Relaxed surfaces of Ho2Pt8B (Amm2)

Miller indices refer to the conventional cell with roughly a = 4.1 Å, b = 4.1 Å, c = 20.7 Å. A slab's termination, or an adsorbate's site, needn't be the most stable one. Unless it was free, the lattice is the bulk crystal's, which may come from another functional.

A (001) slab (2 B, 4 Ho and 16 Pt atoms), relaxed in r2SCAN with the first 11 atoms held:
22
Lattice="4.1575 0 0 0 4.1839 0 0 0 33.8237" pbc="T T F"
Pt 0 0 11.967
Pt 2.079 2.092 11.961
Pt 2.079 0 13.96
Ho 0 2.092 13.983
Pt 2.079 2.092 15.9
Pt 0 0 15.954
Pt 2.079 0 17.87
B 0 0 18.09
Pt 0 2.092 18.215
Pt 0 0 20.216
Ho 2.079 2.092 20.202
B 2.079 0 7.653
Pt 0 0 7.961
Pt 2.079 2.092 7.958
Pt 2.079 0 9.972
Ho 0 2.092 9.994
Pt 2.079 0 22.168
Pt 0 2.092 22.152
Pt 0 0 24.142
Ho 2.079 2.092 24.21
Pt 2.079 0 26.054
Pt 0 2.092 26.061

A (115) slab (10 B, 20 Ho and 80 Pt atoms), relaxed in r2SCAN with the first 24 atoms held:
110
Lattice="5.8983 0 0 -2.8558 25.1707 0 0 0 27.2903" pbc="T T F"
B -0.037 1.517 12.45
B -1.465 14.103 12.45
Pt 1.428 0.475 13.516
Pt 0 13.06 13.516
Pt 1.447 5.68 13.639
Pt 4.396 5.685 13.643
Ho -0.019 8.182 13.629
Pt 2.93 8.164 13.615
Pt 1.465 10.644 13.589
Pt 4.414 10.6 13.557
Pt 0.019 18.265 13.639
Pt 2.968 18.271 13.643
Pt 1.503 20.749 13.615
Ho -1.447 20.768 13.629
Pt 0.037 23.229 13.589
Pt 2.986 23.185 13.557
Pt 4.377 0.755 13.718
Pt -0.037 3.24 13.696
Ho 2.912 3.229 13.687
Pt 2.949 13.34 13.718
Pt -1.465 15.826 13.696
Ho 1.484 15.814 13.687
B 1.465 12.375 14.84
B 0.037 24.961 14.84
Pt 4.825 3.722 8.191
Pt 3.461 16.759 8.337
B 0.216 5.31 8.38
Pt 1.617 9.282 8.85
Pt 4.318 9.27 8.846
Ho 0.022 11.706 8.821
Ho 1.622 19.096 8.844
Ho -1.348 24.1 8.842
Pt 1.549 3.805 8.866
Ho 2.962 6.581 8.871
Pt -1.318 19.149 8.924
Pt 0.023 7.124 9.043
Pt 2.992 11.716 8.963
Pt -1.397 14.155 9.028
Pt 0.149 16.527 8.975
Pt 0.144 21.591 8.965
Pt 3.015 21.604 8.955
Pt 1.604 24.07 8.978
Pt 0.064 1.33 9.053
Pt 3.173 1.461 9.127
Pt 1.699 14.175 9.085
B 3.506 3.597 9.691
B 2.122 16.253 9.69
Ho -0.027 4.869 11.142
Pt -0.011 9.816 11.184
Ho 2.938 9.853 11.228
Pt 1.438 12.295 11.211
Pt 4.406 12.341 11.247
Ho -1.461 17.432 11.161
Ho 1.532 22.385 11.242
Pt 0.037 24.844 11.215
Pt 1.468 2.322 11.266
Pt 2.941 4.89 11.259
Pt 1.516 7.301 11.302
Pt 4.381 7.321 11.287
Pt 0.028 14.913 11.287
Pt 1.52 17.487 11.314
Pt 0.068 19.883 11.264
Pt 3.018 19.903 11.257
Pt -1.414 22.403 11.251
Pt 2.989 24.894 11.272
Pt 4.284 2.384 11.389
Pt 2.842 14.952 11.383
Pt 2.954 21.619 15.841
Pt 1.524 9.023 15.898
Pt 4.382 9.105 15.943
Pt 0.042 21.594 15.887
Pt 1.577 24.036 15.933
Pt 1.394 3.977 16.009
Pt 4.413 3.973 16.012
Ho 2.921 6.443 15.958
Pt -0.052 6.475 15.998
Pt -0.129 11.549 15.994
Pt 2.952 11.545 15.994
Pt -0.013 16.624 16.004
Pt 2.998 16.637 16.001
Pt -1.473 19.132 16.01
Ho 1.484 19.12 15.965
Pt -1.501 24.099 16.009
Pt 2.909 1.512 16.077
Pt 1.493 14.135 16.081
Ho -0.04 1.464 16.21
Ho -1.461 14.114 16.233
B 2.835 8.638 17.537
B 2.969 23.904 17.794
B -0.953 11.472 17.978
Pt 0.336 9.87 18.142
Pt -1.461 22.366 18.078
Pt 4.412 7.407 18.225
Pt 1.45 22.495 18.199
Pt 2.877 4.882 18.287
Pt 1.417 7.291 18.264
Pt 1.485 17.623 18.304
Pt 2.896 20.028 18.255
Pt 0.107 20.052 18.251
Pt 1.481 2.412 18.379
Pt 4.313 2.408 18.383
Ho -0.086 4.831 18.411
Pt 0.096 15.173 18.387
Pt 2.894 15.188 18.39
Ho -1.46 17.623 18.43
Ho 0.008 24.958 18.423
Pt 3.306 10.35 18.532
Ho 1.53 12.578 18.486
Pt 5.848 0.296 19.003
Pt -1.431 13.091 19.004
